Relaxed structures from a DFT study of the reaction Sb2(g) → Sb2* (adsorption of a growth species) on clean Si(001)-2×1, with its top layer of Ge

They can include metastable forms and reference structures, such as a clean host or a free molecule. Learned potentials proposed many of the starting structures, and made any amorphous part.

A slab (Ge16H32Sb2Si96), relaxed in r2SCAN+rVV10 with the first 64 atoms held:
146
Lattice="15.3748 0 0 0 15.3748 0 0 0 25" pbc="T T F"
H 1.922 0.789 6
H 5.766 0.789 6
H 9.609 0.789 6
H 13.453 0.789 6
H 1.922 3.055 6
H 5.766 3.055 6
H 9.609 3.055 6
H 13.453 3.055 6
H 1.922 4.633 6
H 5.766 4.633 6
H 9.609 4.633 6
H 13.453 4.633 6
H 1.922 6.899 6
H 5.766 6.899 6
H 9.609 6.899 6
H 13.453 6.899 6
H 1.922 8.476 6
H 5.766 8.476 6
H 9.609 8.476 6
H 13.453 8.476 6
H 1.922 10.742 6
H 5.766 10.742 6
H 9.609 10.742 6
H 13.453 10.742 6
H 1.922 12.32 6
H 5.766 12.32 6
H 9.609 12.32 6
H 13.453 12.32 6
H 1.922 14.586 6
H 5.766 14.586 6
H 9.609 14.586 6
H 13.453 14.586 6
Si 1.922 1.922 6.968
Si 5.766 1.922 6.968
Si 9.609 1.922 6.968
Si 13.453 1.922 6.968
Si 1.922 5.766 6.968
Si 5.766 5.766 6.968
Si 9.609 5.766 6.968
Si 13.453 5.766 6.968
Si 1.922 9.609 6.968
Si 5.766 9.609 6.968
Si 9.609 9.609 6.968
Si 13.453 9.609 6.968
Si 1.922 13.453 6.968
Si 5.766 13.453 6.968
Si 9.609 13.453 6.968
Si 13.453 13.453 6.968
Si 0 1.922 8.327
Si 3.844 1.922 8.327
Si 7.687 1.922 8.327
Si 11.531 1.922 8.327
Si 0 5.766 8.327
Si 3.844 5.766 8.327
Si 7.687 5.766 8.327
Si 11.531 5.766 8.327
Si 0 9.609 8.327
Si 3.844 9.609 8.327
Si 7.687 9.609 8.327
Si 11.531 9.609 8.327
Si 0 13.453 8.327
Si 3.844 13.453 8.327
Si 7.687 13.453 8.327
Si 11.531 13.453 8.327
Si 3.889 0 9.684
Si 11.574 0 9.689
Si 15.352 0.001 9.689
Si 3.858 3.84 9.684
Si 7.646 3.837 9.683
Si 11.549 3.836 9.678
Si 15.327 3.839 9.683
Si 3.891 7.692 9.683
Si 7.669 7.695 9.677
Si 11.573 7.694 9.683
Si 15.361 7.691 9.684
Si 3.867 11.53 9.689
Si 7.646 11.531 9.689
Si 11.547 11.533 9.68
Si 15.33 11.532 9.683
Si 7.672 15.373 9.681
Si 1.939 -0.001 10.965
Si 9.621 0.004 10.971
Si 1.9 3.843 10.966
Si 9.597 3.817 10.958
Si 1.944 7.689 10.966
Si 9.621 7.712 10.958
Si 1.905 11.532 10.965
Si 9.598 11.525 10.97
Si 13.465 0.004 11.131
Si 5.748 3.837 11.113
Si 13.433 3.826 11.115
Si 5.786 7.705 11.115
Si 13.471 7.695 11.113
Si 5.754 11.527 11.131
Si 13.431 11.538 11.113
Si 5.788 15.368 11.113
Si 9.609 5.765 12.228
Si 1.914 1.921 12.302
Si 9.632 1.912 12.326
Si 1.922 5.766 12.302
Si 1.929 9.611 12.303
Si 9.586 9.618 12.325
Si 1.923 13.453 12.302
Si 9.61 13.451 12.3
Si 5.746 1.913 12.512
Si 13.431 1.918 12.546
Si 5.737 5.769 12.483
Si 13.481 5.762 12.483
Si 5.788 9.613 12.545
Si 13.472 9.619 12.511
Si 5.769 13.456 12.521
Si 13.451 13.451 12.521
Si 7.772 5.776 13.665
Si 11.446 5.756 13.665
Si 3.759 1.79 13.797
Si 11.43 1.791 13.841
Si 7.746 1.917 13.791
Si 0.066 2.051 13.797
Si 0.075 5.634 13.796
Si 3.768 5.897 13.795
Si 3.778 9.48 13.797
Si 11.471 9.616 13.79
Si 0.084 9.741 13.796
Si 7.789 9.742 13.84
Si 0.074 13.323 13.796
Si 7.767 13.318 13.8
Si 3.771 13.583 13.796
Si 11.454 13.589 13.802
Ge 0.931 0.001 14.606
Ge 2.909 3.846 14.606
Ge 0.935 7.685 14.605
Ge 2.915 11.53 14.607
Ge 10.527 11.595 14.667
Ge 8.694 15.314 14.664
Ge 8.384 3.894 14.934
Ge 10.885 3.851 14.92
Ge 10.835 7.639 14.934
Ge 8.335 7.682 14.92
Ge 0.525 3.842 15.412
Ge 3.319 7.689 15.412
Ge 0.532 11.533 15.412
Ge 8.147 11.546 15.45
Ge 3.312 15.373 15.412
Ge 11.072 15.362 15.45
Sb 9.632 4.334 17.246
Sb 9.587 7.199 17.247

A slab (Ge16H32Sb2Si96), relaxed in r2SCAN+rVV10 with the first 64 atoms held:
146
Lattice="15.3748 0 0 0 15.3748 0 0 0 25" pbc="T T F"
H 1.922 0.789 6
H 5.766 0.789 6
H 9.609 0.789 6
H 13.453 0.789 6
H 1.922 3.055 6
H 5.766 3.055 6
H 9.609 3.055 6
H 13.453 3.055 6
H 1.922 4.633 6
H 5.766 4.633 6
H 9.609 4.633 6
H 13.453 4.633 6
H 1.922 6.899 6
H 5.766 6.899 6
H 9.609 6.899 6
H 13.453 6.899 6
H 1.922 8.476 6
H 5.766 8.476 6
H 9.609 8.476 6
H 13.453 8.476 6
H 1.922 10.742 6
H 5.766 10.742 6
H 9.609 10.742 6
H 13.453 10.742 6
H 1.922 12.32 6
H 5.766 12.32 6
H 9.609 12.32 6
H 13.453 12.32 6
H 1.922 14.586 6
H 5.766 14.586 6
H 9.609 14.586 6
H 13.453 14.586 6
Si 1.922 1.922 6.968
Si 5.766 1.922 6.968
Si 9.609 1.922 6.968
Si 13.453 1.922 6.968
Si 1.922 5.766 6.968
Si 5.766 5.766 6.968
Si 9.609 5.766 6.968
Si 13.453 5.766 6.968
Si 1.922 9.609 6.968
Si 5.766 9.609 6.968
Si 9.609 9.609 6.968
Si 13.453 9.609 6.968
Si 1.922 13.453 6.968
Si 5.766 13.453 6.968
Si 9.609 13.453 6.968
Si 13.453 13.453 6.968
Si 0 1.922 8.327
Si 3.844 1.922 8.327
Si 7.687 1.922 8.327
Si 11.531 1.922 8.327
Si 0 5.766 8.327
Si 3.844 5.766 8.327
Si 7.687 5.766 8.327
Si 11.531 5.766 8.327
Si 0 9.609 8.327
Si 3.844 9.609 8.327
Si 7.687 9.609 8.327
Si 11.531 9.609 8.327
Si 0 13.453 8.327
Si 3.844 13.453 8.327
Si 7.687 13.453 8.327
Si 11.531 13.453 8.327
Si 3.871 0.002 9.694
Si 7.657 0.008 9.709
Si 11.533 0.007 9.703
Si 15.324 0.001 9.689
Si 3.885 3.834 9.674
Si 7.657 3.828 9.665
Si 11.591 3.829 9.666
Si 15.369 3.836 9.676
Si 3.85 7.695 9.676
Si 7.628 7.702 9.666
Si 11.561 7.703 9.665
Si 15.334 7.696 9.674
Si 3.895 11.53 9.689
Si 7.686 11.524 9.703
Si 11.561 11.523 9.709
Si 15.348 11.529 9.694
Si 9.628 3.78 10.904
Si 9.591 7.752 10.904
Si 1.905 -0.001 10.964
Si 9.595 0.034 11.038
Si 1.945 3.843 10.965
Si 1.899 7.689 10.965
Si 1.939 11.534 10.964
Si 9.624 11.498 11.038
Si 5.759 0.007 11.144
Si 5.773 3.814 11.098
Si 13.485 3.825 11.096
Si 5.733 7.705 11.096
Si 13.446 7.716 11.098
Si 5.794 11.532 11.129
Si 13.46 11.524 11.144
Si 13.425 15.373 11.129
Si 9.609 5.766 12.047
Si 1.927 1.921 12.3
Si 1.921 5.766 12.301
Si 1.916 9.612 12.299
Si 1.922 13.454 12.303
Si 9.609 13.453 12.332
Si 9.592 1.977 12.411
Si 5.721 5.761 12.428
Si 13.497 5.769 12.428
Si 9.626 9.555 12.411
Si 13.466 1.924 12.528
Si 5.753 9.606 12.528
Si 5.772 13.451 12.533
Si 13.447 13.454 12.533
Si 5.789 1.926 12.557
Si 13.43 9.604 12.557
Si 7.8 5.752 13.478
Si 11.418 5.779 13.478
Si 0.086 1.788 13.797
Si 3.771 2.053 13.795
Si 3.778 5.637 13.785
Si 0.066 5.891 13.784
Si 0.072 9.476 13.795
Si 3.757 9.741 13.796
Si 3.769 13.325 13.799
Si 11.454 13.329 13.825
Si 0.075 13.579 13.798
Si 7.765 13.575 13.825
Si 7.76 1.883 13.915
Si 11.504 2.009 13.876
Si 7.715 9.521 13.876
Si 11.459 9.648 13.915
Ge 2.911 0.003 14.609
Ge 0.935 3.846 14.601
Ge 2.907 7.682 14.6
Ge 0.933 11.526 14.61
Ge 8.666 11.549 14.672
Ge 10.553 15.356 14.671
Ge 8.332 3.992 14.983
Ge 10.821 4.046 14.989
Ge 8.399 7.484 14.988
Ge 10.888 7.538 14.983
Ge 8.181 0.005 15.435
Ge 3.321 3.849 15.404
Ge 0.523 7.679 15.404
Ge 3.315 11.532 15.413
Ge 11.038 11.526 15.436
Ge 0.529 15.371 15.413
Sb 8.166 5.754 17.11
Sb 11.054 5.777 17.111

A slab (Ge16H32Sb2Si96), relaxed in r2SCAN+rVV10 with the first 64 atoms held:
146
Lattice="15.3748 0 0 0 15.3748 0 0 0 25" pbc="T T F"
H 1.922 0.789 6
H 5.766 0.789 6
H 9.609 0.789 6
H 13.453 0.789 6
H 1.922 3.055 6
H 5.766 3.055 6
H 9.609 3.055 6
H 13.453 3.055 6
H 1.922 4.633 6
H 5.766 4.633 6
H 9.609 4.633 6
H 13.453 4.633 6
H 1.922 6.899 6
H 5.766 6.899 6
H 9.609 6.899 6
H 13.453 6.899 6
H 1.922 8.476 6
H 5.766 8.476 6
H 9.609 8.476 6
H 13.453 8.476 6
H 1.922 10.742 6
H 5.766 10.742 6
H 9.609 10.742 6
H 13.453 10.742 6
H 1.922 12.32 6
H 5.766 12.32 6
H 9.609 12.32 6
H 13.453 12.32 6
H 1.922 14.586 6
H 5.766 14.586 6
H 9.609 14.586 6
H 13.453 14.586 6
Si 1.922 1.922 6.968
Si 5.766 1.922 6.968
Si 9.609 1.922 6.968
Si 13.453 1.922 6.968
Si 1.922 5.766 6.968
Si 5.766 5.766 6.968
Si 9.609 5.766 6.968
Si 13.453 5.766 6.968
Si 1.922 9.609 6.968
Si 5.766 9.609 6.968
Si 9.609 9.609 6.968
Si 13.453 9.609 6.968
Si 1.922 13.453 6.968
Si 5.766 13.453 6.968
Si 9.609 13.453 6.968
Si 13.453 13.453 6.968
Si 0 1.922 8.327
Si 3.844 1.922 8.327
Si 7.687 1.922 8.327
Si 11.531 1.922 8.327
Si 0 5.766 8.327
Si 3.844 5.766 8.327
Si 7.687 5.766 8.327
Si 11.531 5.766 8.327
Si 0 9.609 8.327
Si 3.844 9.609 8.327
Si 7.687 9.609 8.327
Si 11.531 9.609 8.327
Si 0 13.453 8.327
Si 3.844 13.453 8.327
Si 7.687 13.453 8.327
Si 11.531 13.453 8.327
Si 3.902 0.005 9.698
Si 7.67 0.003 9.705
Si 15.367 -0.001 9.675
Si 3.883 3.843 9.689
Si 7.625 3.844 9.695
Si 11.524 3.84 9.669
Si 15.354 3.839 9.664
Si 0.007 7.691 9.669
Si 3.906 7.687 9.696
Si 7.649 7.688 9.689
Si 11.552 7.693 9.664
Si 3.862 11.528 9.705
Si 7.629 11.526 9.698
Si 11.539 11.532 9.675
Si 15.35 11.536 9.678
Si 11.556 15.37 9.677
Si 1.944 0.003 10.97
Si 9.626 0.014 10.999
Si 9.571 3.829 10.97
Si 13.44 3.803 11.035
Si 1.929 3.855 10.954
Si 1.96 7.701 10.97
Si 9.603 7.676 10.954
Si 13.466 7.728 11.035
Si 1.906 11.517 10.999
Si 9.587 11.528 10.969
Si 13.442 11.561 11.068
Si 13.465 15.345 11.068
Si 5.789 0.02 11.168
Si 5.746 3.859 11.174
Si 5.786 7.672 11.175
Si 5.743 11.512 11.168
Si 1.93 1.944 12.292
Si 9.634 1.939 12.344
Si 1.957 5.766 12.285
Si 9.575 5.764 12.284
Si 13.453 5.766 12.316
Si 1.897 9.592 12.343
Si 9.602 9.587 12.292
Si 9.606 13.442 12.315
Si 1.925 13.462 12.315
Si 13.4 1.881 12.427
Si 13.506 9.65 12.427
Si 13.453 13.453 12.492
Si 5.781 1.954 12.597
Si 5.766 5.765 12.631
Si 5.751 9.578 12.597
Si 5.766 13.453 12.551
Si 11.503 5.728 13.565
Si 0.029 5.803 13.565
Si 0.001 1.928 13.675
Si 11.53 9.603 13.675
Si 3.724 1.826 13.85
Si 11.481 1.858 13.778
Si 0.05 9.674 13.778
Si 7.807 9.706 13.849
Si 0.054 13.301 13.79
Si 7.773 13.338 13.823
Si 3.759 13.569 13.824
Si 11.477 13.605 13.79
Si 7.817 2.099 13.875
Si 7.831 5.603 13.903
Si 3.701 5.928 13.904
Si 3.715 9.434 13.874
Ge 8.671 0.02 14.607
Ge 2.86 11.513 14.609
Ge 10.613 11.577 14.63
Ge 0.92 15.329 14.629
Ge 2.833 3.872 14.729
Ge 8.698 7.66 14.73
Ge 0.238 3.909 14.965
Ge 11.215 3.887 15.01
Ge 0.317 7.644 15.01
Ge 11.292 7.622 14.963
Ge 11.057 0.04 15.369
Ge 0.473 11.491 15.37
Ge 8.237 11.534 15.435
Ge 3.295 15.372 15.436
Ge 8.504 3.846 15.523
Ge 3.029 7.686 15.523
Sb 13.437 4.338 16.679
Sb 13.468 7.193 16.678

A slab (Ge16H32Sb2Si96), relaxed in r2SCAN+rVV10 with the first 64 atoms held:
146
Lattice="15.3748 0 0 0 15.3748 0 0 0 25" pbc="T T F"
H 1.922 0.789 6
H 5.766 0.789 6
H 9.609 0.789 6
H 13.453 0.789 6
H 1.922 3.055 6
H 5.766 3.055 6
H 9.609 3.055 6
H 13.453 3.055 6
H 1.922 4.633 6
H 5.766 4.633 6
H 9.609 4.633 6
H 13.453 4.633 6
H 1.922 6.899 6
H 5.766 6.899 6
H 9.609 6.899 6
H 13.453 6.899 6
H 1.922 8.476 6
H 5.766 8.476 6
H 9.609 8.476 6
H 13.453 8.476 6
H 1.922 10.742 6
H 5.766 10.742 6
H 9.609 10.742 6
H 13.453 10.742 6
H 1.922 12.32 6
H 5.766 12.32 6
H 9.609 12.32 6
H 13.453 12.32 6
H 1.922 14.586 6
H 5.766 14.586 6
H 9.609 14.586 6
H 13.453 14.586 6
Si 1.922 1.922 6.968
Si 5.766 1.922 6.968
Si 9.609 1.922 6.968
Si 13.453 1.922 6.968
Si 1.922 5.766 6.968
Si 5.766 5.766 6.968
Si 9.609 5.766 6.968
Si 13.453 5.766 6.968
Si 1.922 9.609 6.968
Si 5.766 9.609 6.968
Si 9.609 9.609 6.968
Si 13.453 9.609 6.968
Si 1.922 13.453 6.968
Si 5.766 13.453 6.968
Si 9.609 13.453 6.968
Si 13.453 13.453 6.968
Si 0 1.922 8.327
Si 3.844 1.922 8.327
Si 7.687 1.922 8.327
Si 11.531 1.922 8.327
Si 0 5.766 8.327
Si 3.844 5.766 8.327
Si 7.687 5.766 8.327
Si 11.531 5.766 8.327
Si 0 9.609 8.327
Si 3.844 9.609 8.327
Si 7.687 9.609 8.327
Si 11.531 9.609 8.327
Si 0 13.453 8.327
Si 3.844 13.453 8.327
Si 7.687 13.453 8.327
Si 11.531 13.453 8.327
Si 11.539 0.001 9.675
Si 15.35 0.004 9.678
Si 3.902 3.849 9.697
Si 7.669 3.847 9.704
Si 11.556 3.839 9.678
Si 15.367 3.843 9.675
Si 3.881 7.687 9.689
Si 7.624 7.687 9.695
Si 11.524 7.684 9.67
Si 15.352 7.682 9.664
Si 0.007 11.535 9.669
Si 3.907 11.531 9.695
Si 7.65 11.531 9.689
Si 11.553 11.536 9.664
Si 3.862 15.371 9.704
Si 7.629 15.37 9.698
Si 9.587 -0.001 10.969
Si 1.945 3.845 10.97
Si 9.625 3.86 10.998
Si 13.439 7.648 11.036
Si 1.927 7.7 10.954
Si 9.569 7.672 10.97
Si 1.962 11.548 10.969
Si 9.604 11.519 10.955
Si 13.467 11.571 11.036
Si 1.906 15.359 10.998
Si 13.441 0.029 11.068
Si 13.464 3.815 11.068
Si 5.788 3.862 11.167
Si 5.745 7.703 11.174
Si 5.786 11.515 11.175
Si 5.742 15.355 11.167
Si 1.925 1.93 12.314
Si 9.605 1.914 12.313
Si 1.926 5.787 12.29
Si 9.633 5.783 12.345
Si 1.954 9.613 12.282
Si 9.577 9.606 12.284
Si 13.453 9.609 12.318
Si 1.897 13.436 12.344
Si 9.605 13.433 12.289
Si 13.398 5.725 12.428
Si 13.507 13.493 12.428
Si 13.452 1.922 12.493
Si 5.765 1.921 12.551
Si 5.779 5.796 12.595
Si 5.766 9.609 12.631
Si 5.751 13.421 12.596
Si 0.029 9.649 13.566
Si 11.503 9.567 13.567
Si 0 5.772 13.676
Si 11.53 13.446 13.676
Si 0.055 1.768 13.789
Si 7.772 1.807 13.822
Si 3.758 2.035 13.823
Si 11.475 2.076 13.788
Si 3.722 5.667 13.848
Si 11.479 5.7 13.778
Si 0.051 13.518 13.778
Si 7.81 13.549 13.847
Si 7.814 5.939 13.873
Si 7.831 9.443 13.904
Si 3.699 9.772 13.9
Si 3.715 13.277 13.874
Ge 10.61 0.046 14.627
Ge 0.919 3.797 14.628
Ge 8.67 3.862 14.61
Ge 2.86 15.355 14.609
Ge 2.833 7.714 14.729
Ge 8.698 11.502 14.73
Ge 11.218 7.728 15.014
Ge 0.238 7.753 14.965
Ge 0.316 11.489 15.012
Ge 11.294 11.463 14.963
Ge 8.234 0.002 15.431
Ge 3.296 3.84 15.432
Ge 11.055 3.883 15.369
Ge 0.474 15.334 15.368
Ge 8.507 7.685 15.518
Ge 3.027 11.529 15.52
Sb 13.437 8.181 16.68
Sb 13.47 11.037 16.678

A slab (Ge16H32Sb2Si96), relaxed in r2SCAN+rVV10 with the first 64 atoms held:
146
Lattice="15.3748 0 0 0 15.3748 0 0 0 25" pbc="T T F"
H 1.922 0.789 6
H 5.766 0.789 6
H 9.609 0.789 6
H 13.453 0.789 6
H 1.922 3.055 6
H 5.766 3.055 6
H 9.609 3.055 6
H 13.453 3.055 6
H 1.922 4.633 6
H 5.766 4.633 6
H 9.609 4.633 6
H 13.453 4.633 6
H 1.922 6.899 6
H 5.766 6.899 6
H 9.609 6.899 6
H 13.453 6.899 6
H 1.922 8.476 6
H 5.766 8.476 6
H 9.609 8.476 6
H 13.453 8.476 6
H 1.922 10.742 6
H 5.766 10.742 6
H 9.609 10.742 6
H 13.453 10.742 6
H 1.922 12.32 6
H 5.766 12.32 6
H 9.609 12.32 6
H 13.453 12.32 6
H 1.922 14.586 6
H 5.766 14.586 6
H 9.609 14.586 6
H 13.453 14.586 6
Si 1.922 1.922 6.968
Si 5.766 1.922 6.968
Si 9.609 1.922 6.968
Si 13.453 1.922 6.968
Si 1.922 5.766 6.968
Si 5.766 5.766 6.968
Si 9.609 5.766 6.968
Si 13.453 5.766 6.968
Si 1.922 9.609 6.968
Si 5.766 9.609 6.968
Si 9.609 9.609 6.968
Si 13.453 9.609 6.968
Si 1.922 13.453 6.968
Si 5.766 13.453 6.968
Si 9.609 13.453 6.968
Si 13.453 13.453 6.968
Si 0 1.922 8.327
Si 3.844 1.922 8.327
Si 7.687 1.922 8.327
Si 11.531 1.922 8.327
Si 0 5.766 8.327
Si 3.844 5.766 8.327
Si 7.687 5.766 8.327
Si 11.531 5.766 8.327
Si 0 9.609 8.327
Si 3.844 9.609 8.327
Si 7.687 9.609 8.327
Si 11.531 9.609 8.327
Si 0 13.453 8.327
Si 3.844 13.453 8.327
Si 7.687 13.453 8.327
Si 11.531 13.453 8.327
Si 3.862 0.008 9.697
Si 7.649 0.001 9.694
Si 11.534 0.005 9.706
Si 15.329 0.009 9.705
Si 3.878 3.833 9.664
Si 7.682 3.834 9.67
Si 11.597 3.83 9.672
Si 15.337 3.828 9.667
Si 3.849 7.697 9.67
Si 7.653 7.698 9.664
Si 11.568 7.703 9.667
Si 15.308 7.701 9.672
Si 3.882 11.53 9.694
Si 7.669 11.523 9.696
Si 11.577 11.522 9.705
Si 15.372 11.526 9.706
Si 1.916 3.825 10.922
Si 9.652 3.792 10.933
Si 1.879 7.74 10.932
Si 9.615 7.706 10.922
Si 1.91 0.016 10.999
Si 9.578 0.021 11.015
Si 1.953 11.51 11.015
Si 9.62 11.516 10.999
Si 5.754 -0.001 11.128
Si 13.426 0.007 11.146
Si 5.778 3.806 11.065
Si 13.477 3.836 11.127
Si 5.753 7.725 11.065
Si 13.429 7.695 11.127
Si 5.778 11.531 11.128
Si 13.48 11.523 11.146
Si 1.853 5.776 12.153
Si 9.678 5.756 12.154
Si 1.945 1.965 12.346
Si 5.766 5.765 12.347
Si 9.586 9.566 12.346
Si 9.605 13.446 12.322
Si 1.926 13.46 12.322
Si 9.568 1.946 12.378
Si 1.963 9.585 12.378
Si 5.82 1.924 12.529
Si 13.453 5.766 12.51
Si 5.711 9.607 12.529
Si 5.766 13.453 12.525
Si 13.453 13.453 12.541
Si 13.431 1.934 12.558
Si 13.475 9.597 12.558
Si 7.804 5.738 13.475
Si 3.728 5.793 13.474
Si 0.078 1.786 13.834
Si 3.844 1.979 13.816
Si 11.434 5.597 13.752
Si 0.098 5.933 13.75
Si 7.687 9.552 13.816
Si 11.453 9.744 13.834
Si 3.78 13.297 13.812
Si 11.447 13.355 13.815
Si 0.083 13.55 13.815
Si 7.751 13.609 13.812
Si 7.757 1.907 13.894
Si 11.427 2.103 13.853
Si 0.104 9.427 13.853
Si 3.774 9.624 13.894
Ge 10.569 0.039 14.62
Ge 0.87 3.88 14.604
Ge 10.661 7.65 14.606
Ge 0.961 11.491 14.62
Ge 8.619 11.577 14.66
Ge 2.912 15.329 14.659
Ge 3.355 4.016 15.009
Ge 8.31 3.998 15.005
Ge 3.221 7.533 15.005
Ge 8.176 7.515 15.01
Ge 8.197 0.032 15.413
Ge 3.333 11.499 15.412
Ge 11.005 11.553 15.429
Ge 0.525 15.352 15.429
Ge 10.891 3.911 15.451
Ge 0.639 7.618 15.451
Sb 7.222 5.73 16.893
Sb 4.307 5.8 16.894

A slab (Ge16H32Sb2Si96), relaxed in r2SCAN+rVV10 with the first 64 atoms held:
146
Lattice="15.3748 0 0 0 15.3748 0 0 0 25" pbc="T T F"
H 1.922 0.789 6
H 5.766 0.789 6
H 9.609 0.789 6
H 13.453 0.789 6
H 1.922 3.055 6
H 5.766 3.055 6
H 9.609 3.055 6
H 13.453 3.055 6
H 1.922 4.633 6
H 5.766 4.633 6
H 9.609 4.633 6
H 13.453 4.633 6
H 1.922 6.899 6
H 5.766 6.899 6
H 9.609 6.899 6
H 13.453 6.899 6
H 1.922 8.476 6
H 5.766 8.476 6
H 9.609 8.476 6
H 13.453 8.476 6
H 1.922 10.742 6
H 5.766 10.742 6
H 9.609 10.742 6
H 13.453 10.742 6
H 1.922 12.32 6
H 5.766 12.32 6
H 9.609 12.32 6
H 13.453 12.32 6
H 1.922 14.586 6
H 5.766 14.586 6
H 9.609 14.586 6
H 13.453 14.586 6
Si 1.922 1.922 6.968
Si 5.766 1.922 6.968
Si 9.609 1.922 6.968
Si 13.453 1.922 6.968
Si 1.922 5.766 6.968
Si 5.766 5.766 6.968
Si 9.609 5.766 6.968
Si 13.453 5.766 6.968
Si 1.922 9.609 6.968
Si 5.766 9.609 6.968
Si 9.609 9.609 6.968
Si 13.453 9.609 6.968
Si 1.922 13.453 6.968
Si 5.766 13.453 6.968
Si 9.609 13.453 6.968
Si 13.453 13.453 6.968
Si 0 1.922 8.327
Si 3.844 1.922 8.327
Si 7.687 1.922 8.327
Si 11.531 1.922 8.327
Si 0 5.766 8.327
Si 3.844 5.766 8.327
Si 7.687 5.766 8.327
Si 11.531 5.766 8.327
Si 0 9.609 8.327
Si 3.844 9.609 8.327
Si 7.687 9.609 8.327
Si 11.531 9.609 8.327
Si 0 13.453 8.327
Si 3.844 13.453 8.327
Si 7.687 13.453 8.327
Si 11.531 13.453 8.327
Si 3.875 0.005 9.676
Si 7.67 0.001 9.683
Si 11.568 -0.001 9.692
Si 3.863 3.848 9.695
Si 7.642 3.845 9.697
Si 11.526 3.846 9.699
Si 15.319 3.842 9.685
Si 3.893 7.684 9.68
Si 7.67 7.681 9.671
Si 11.598 7.676 9.67
Si 15.366 7.686 9.682
Si 3.861 11.532 9.684
Si 7.657 11.533 9.684
Si 11.569 11.541 9.67
Si 15.33 11.533 9.685
Si 15.343 15.373 9.689
Si 9.638 7.639 10.918
Si 9.622 11.545 10.948
Si 1.929 0.002 10.963
Si 9.617 -0.001 10.982
Si 1.896 3.845 10.965
Si 9.574 3.864 11.013
Si 1.949 7.686 10.966
Si 1.905 11.53 10.967
Si 5.772 0.031 11.096
Si 13.422 3.838 11.12
Si 5.751 3.866 11.142
Si 5.788 7.672 11.109
Si 13.485 7.677 11.115
Si 5.756 11.534 11.109
Si 13.436 11.535 11.123
Si 13.457 15.366 11.137
Si 9.726 9.58 12.168
Si 1.911 1.922 12.3
Si 9.603 1.916 12.327
Si 1.919 5.766 12.306
Si 1.942 9.607 12.305
Si 9.617 13.444 12.318
Si 1.9 13.455 12.299
Si 9.572 5.794 12.36
Si 5.757 1.933 12.523
Si 13.437 1.918 12.526
Si 13.442 5.756 12.515
Si 5.769 9.602 12.486
Si 13.466 9.604 12.498
Si 13.417 13.445 12.546
Si 5.7 13.482 12.468
Si 5.79 5.786 12.562
Si 7.877 9.49 13.55
Si 11.455 9.399 13.735
Si 7.69 13.538 13.72
Si 3.757 1.8 13.793
Si 11.447 1.791 13.826
Si 0.063 2.047 13.794
Si 7.743 2.106 13.819
Si 0.065 5.633 13.793
Si 3.77 5.903 13.797
Si 11.456 5.895 13.803
Si 3.795 9.478 13.805
Si 0.083 9.73 13.783
Si 0.056 13.318 13.799
Si 3.742 13.597 13.791
Si 7.773 5.75 13.893
Si 11.411 13.542 13.853
Ge 2.903 3.854 14.606
Ge 10.579 3.853 14.609
Ge 0.933 7.681 14.607
Ge 2.919 11.53 14.599
Ge 0.922 15.371 14.606
Ge 8.664 0.112 14.674
Ge 8.316 11.522 14.804
Ge 10.897 11.415 14.874
Ge 8.566 7.746 15.041
Ge 3.306 0.01 15.412
Ge 0.52 3.842 15.406
Ge 8.207 3.889 15.418
Ge 3.32 7.687 15.417
Ge 11.087 7.692 15.424
Ge 0.535 11.519 15.402
Ge 11.041 15.366 15.453
Sb 7.502 9.556 16.71
Sb 9.574 11.443 17.174
